Relaxed structures from a DFT study of these cases:
- the reaction Al* + CH3OH(g) → Al(OCH3)* + H* (on O) at a top Al atom (originally bonded to 3 O) on bare amorphous Al2O3
- a top Al atom (originally bonded to 3 O) carrying 1 OCH3 (the surface has 1 H on its O atoms) on bare amorphous Al2O3

They can include metastable forms and reference structures, such as a clean host or a free molecule. Learned potentials proposed many of the starting structures, and made any amorphous part.

A slab (Al36CH10O58), relaxed in r2SCAN+rVV10 with the first 52 atoms held:
105
Lattice="10.3634 0 0 -0.0736 10.699 0 0 0 30" pbc="T T F"
H 0.559 4.656 6
H 9.607 0.713 6.199
H 5.632 10.403 6.731
O 0.467 5.129 6.829
O 9.748 10.666 6.761
H 9.216 6.821 7.071
O 5.081 10.394 7.52
H 5.85 3.325 7.611
H 1.074 0.032 7.696
O 8.667 6.339 7.703
O 9.895 2.857 7.856
O 7.309 9.059 7.923
O 7.394 1.112 8.008
O 5.21 2.731 8.013
O 2.407 3.369 8.13
Al 9.449 4.684 8.081
Al 1.776 5.05 8.104
O 2.843 6.349 8.106
Al 8.641 10.293 8.097
O 1.708 0.529 8.281
Al 1.059 2.227 8.485
Al 5.694 1.061 8.626
O 7.882 4.029 8.639
O 9.609 8.793 8.656
Al 8.473 2.212 8.85
Al 5.698 9.097 8.78
Al 8.071 7.672 8.858
O 3.776 9.044 9.201
Al 3.864 3.176 9.336
O 0.419 4.942 9.326
O 9.387 0.712 9.424
Al 3.141 7.388 9.432
O 4.031 1.361 9.509
O 6.329 7.542 9.528
Al 2.936 10.63 9.5
O 5.972 10.427 9.972
Al 6.879 4.149 10.114
O 0.801 2.328 10.245
O 5.134 4.168 10.174
Al 10.305 8.272 10.16
O 1.593 7.613 10.329
O 9.011 7.104 10.36
O 7.605 2.534 10.503
O 2.728 4.054 10.619
Al 0.226 0.58 10.739
O 4.096 6.629 10.674
Al 0.954 4.024 10.781
O 1.936 10.629 10.955
O 7.274 5.504 11.122
Al 5.875 6.843 11.183
O 9.971 9.604 11.252
Al 4.009 4.947 11.604
Al 5.885 10.121 11.675
Al 8.963 6.043 11.773
Al 8.096 1.839 11.999
O 10.147 4.608 12.002
Al 1.825 7.169 12.046
O 6.287 8.399 12.137
O 9.776 1.384 12.173
O 7.246 0.378 12.481
O 0.091 7.324 12.466
O 4.397 10.545 12.541
O 2.459 5.628 12.628
O 4.583 3.481 12.687
O 5.209 5.967 12.661
Al 2.523 10.364 12.687
O 2.529 8.524 12.902
Al 10.118 8.999 12.962
O 2.346 1.514 13.204
O 7.587 2.815 13.419
Al 0.602 1.392 13.505
O 8.529 5.829 13.495
O 0.767 10.34 13.536
Al 3.501 2.641 13.823
Al 5.919 3.259 13.839
Al 6.897 8.342 13.8
O 8.537 9.053 13.796
Al 9.908 4.643 13.879
Al 7.779 10.631 14.14
O -0.009 2.876 14.206
Al 4.834 0.041 14.321
Al 2.384 5.393 14.403
Al 5.095 6.078 14.38
O 5.001 1.804 14.507
O 6.26 9.847 14.588
Al 2.626 8.389 14.726
O 0.704 5.552 14.825
Al 8.726 2.638 14.89
O 3.016 3.895 14.857
O 6.076 4.66 14.905
O 3.51 6.739 14.898
O 6.476 7.079 14.878
O 3.383 9.935 14.917
Al 7.676 5.665 15.056
O 8.615 0.982 15.211
O 1.034 8.161 15.317
O 8.695 4.256 15.435
Al 0.282 6.803 16.046
O 8.805 6.774 16.093
H 8.398 7.553 16.481
O 0.903 6.392 17.576
H 1.147 4.349 17.854
C 0.662 5.22 18.313
H 9.953 4.998 18.4
H 1.064 5.332 19.323

A slab (Al36CH10O58), relaxed in r2SCAN+rVV10 with the first 52 atoms held:
105
Lattice="10.3634 0 0 -0.0736 10.699 0 0 0 30" pbc="T T F"
H 0.559 4.656 6
H 9.607 0.713 6.199
H 5.632 10.403 6.731
O 0.467 5.129 6.829
O 9.748 10.666 6.761
H 9.216 6.821 7.071
O 5.081 10.394 7.52
H 5.85 3.325 7.611
H 1.074 0.032 7.696
O 8.667 6.339 7.703
O 9.895 2.857 7.856
O 7.309 9.059 7.923
O 7.394 1.112 8.008
O 5.21 2.731 8.013
O 2.407 3.369 8.13
Al 9.449 4.684 8.081
Al 1.776 5.05 8.104
O 2.843 6.349 8.106
Al 8.641 10.293 8.097
O 1.708 0.529 8.281
Al 1.059 2.227 8.485
Al 5.694 1.061 8.626
O 7.882 4.029 8.639
O 9.609 8.793 8.656
Al 8.473 2.212 8.85
Al 5.698 9.097 8.78
Al 8.071 7.672 8.858
O 3.776 9.044 9.201
Al 3.864 3.176 9.336
O 0.419 4.942 9.326
O 9.387 0.712 9.424
Al 3.141 7.388 9.432
O 4.031 1.361 9.509
O 6.329 7.542 9.528
Al 2.936 10.63 9.5
O 5.972 10.427 9.972
Al 6.879 4.149 10.114
O 0.801 2.328 10.245
O 5.134 4.168 10.174
Al 10.305 8.272 10.16
O 1.593 7.613 10.329
O 9.011 7.104 10.36
O 7.605 2.534 10.503
O 2.728 4.054 10.619
Al 0.226 0.58 10.739
O 4.096 6.629 10.674
Al 0.954 4.024 10.781
O 1.936 10.629 10.955
O 7.274 5.504 11.122
Al 5.875 6.843 11.183
O 9.971 9.604 11.252
Al 4.009 4.947 11.604
Al 5.873 10.108 11.682
Al 8.938 6.031 11.766
Al 8.102 1.827 11.987
O 10.152 4.65 11.977
Al 1.85 7.156 12.05
O 9.779 1.344 12.182
O 6.276 8.398 12.167
O 7.258 0.359 12.439
O 0.131 7.337 12.479
O 2.481 5.614 12.633
O 5.212 5.941 12.646
O 4.388 10.525 12.587
O 4.56 3.459 12.71
Al 2.503 10.355 12.687
O 2.574 8.496 12.949
Al 10.087 8.987 12.902
O 2.296 1.429 13.3
O 7.566 2.75 13.44
O 8.525 5.852 13.484
Al 0.499 1.322 13.62
O 0.77 10.242 13.588
Al 3.474 2.593 13.834
Al 6.919 8.355 13.844
O 8.555 9.046 13.755
Al 5.908 3.256 13.874
Al 9.942 4.736 13.875
O 0.063 2.975 14.108
Al 7.865 10.642 14.068
Al 4.87 0.029 14.367
Al 2.411 5.341 14.409
Al 5.161 6.036 14.371
O 4.988 1.79 14.535
O 6.35 9.922 14.612
Al 2.813 8.307 14.729
Al 8.809 2.685 14.798
O 0.758 5.682 14.789
O 9.021 0.969 14.913
O 2.971 3.828 14.88
O 6.113 4.646 14.925
O 3.551 6.67 14.907
O 6.452 7.094 14.874
O 3.506 9.838 15.051
Al 7.786 5.785 15.158
O 8.745 4.263 15.408
O 1.193 8.18 15.553
H 0.883 9.061 15.792
O 8.838 6.838 16.073
Al 0.166 6.715 16.156
O 1.036 6.33 17.57
H 1.077 4.332 18.123
C 0.767 5.314 18.503
H 10.065 5.259 18.758
H 1.324 5.505 19.424

A slab (Al36CH10O58), relaxed in r2SCAN+rVV10 with the first 52 atoms held:
105
Lattice="10.3634 0 0 -0.0736 10.699 0 0 0 30" pbc="T T F"
H 0.559 4.656 6
H 9.607 0.713 6.199
H 5.632 10.403 6.731
O 0.467 5.129 6.829
O 9.748 10.666 6.761
H 9.216 6.821 7.071
O 5.081 10.394 7.52
H 5.85 3.325 7.611
H 1.074 0.032 7.696
O 8.667 6.339 7.703
O 9.895 2.857 7.856
O 7.309 9.059 7.923
O 7.394 1.112 8.008
O 5.21 2.731 8.013
O 2.407 3.369 8.13
Al 9.449 4.684 8.081
Al 1.776 5.05 8.104
O 2.843 6.349 8.106
Al 8.641 10.293 8.097
O 1.708 0.529 8.281
Al 1.059 2.227 8.485
Al 5.694 1.061 8.626
O 7.882 4.029 8.639
O 9.609 8.793 8.656
Al 8.473 2.212 8.85
Al 5.698 9.097 8.78
Al 8.071 7.672 8.858
O 3.776 9.044 9.201
Al 3.864 3.176 9.336
O 0.419 4.942 9.326
O 9.387 0.712 9.424
Al 3.141 7.388 9.432
O 4.031 1.361 9.509
O 6.329 7.542 9.528
Al 2.936 10.63 9.5
O 5.972 10.427 9.972
Al 6.879 4.149 10.114
O 0.801 2.328 10.245
O 5.134 4.168 10.174
Al 10.305 8.272 10.16
O 1.593 7.613 10.329
O 9.011 7.104 10.36
O 7.605 2.534 10.503
O 2.728 4.054 10.619
Al 0.226 0.58 10.739
O 4.096 6.629 10.674
Al 0.954 4.024 10.781
O 1.936 10.629 10.955
O 7.274 5.504 11.122
Al 5.875 6.843 11.183
O 9.971 9.604 11.252
Al 4.009 4.947 11.604
Al 5.873 10.108 11.683
Al 8.939 6.03 11.766
Al 8.103 1.827 11.987
O 10.156 4.653 11.98
Al 1.85 7.158 12.049
O 9.779 1.343 12.182
O 6.274 8.398 12.168
O 7.257 0.36 12.438
O 0.134 7.337 12.483
O 2.478 5.615 12.63
O 5.211 5.94 12.646
O 4.388 10.526 12.588
O 4.56 3.457 12.71
Al 2.502 10.357 12.687
O 2.575 8.496 12.95
Al 10.086 8.987 12.902
O 2.294 1.428 13.305
O 7.566 2.748 13.441
O 8.526 5.856 13.482
Al 0.495 1.319 13.626
O 0.771 10.239 13.59
Al 3.475 2.592 13.834
Al 6.92 8.357 13.845
O 8.554 9.048 13.753
Al 5.908 3.256 13.875
Al 9.944 4.742 13.883
O 0.066 2.978 14.107
Al 7.867 10.644 14.066
Al 4.872 0.029 14.368
Al 2.411 5.338 14.399
Al 5.159 6.035 14.37
O 4.988 1.79 14.537
O 6.354 9.925 14.614
Al 2.812 8.307 14.728
Al 8.812 2.689 14.797
O 0.766 5.677 14.813
O 9.031 0.972 14.904
O 2.979 3.831 14.88
O 6.113 4.647 14.925
O 3.548 6.668 14.908
O 6.446 7.096 14.872
O 3.511 9.834 15.055
Al 7.783 5.788 15.155
O 8.745 4.269 15.401
O 1.211 8.164 15.582
H 0.891 9.042 15.818
O 8.832 6.855 16.057
Al 0.15 6.693 16.187
H 2.661 5.25 17.593
O 0.85 6.266 17.672
H 2.788 7.001 17.87
C 2.178 6.11 18.081
H 2.216 5.939 19.161
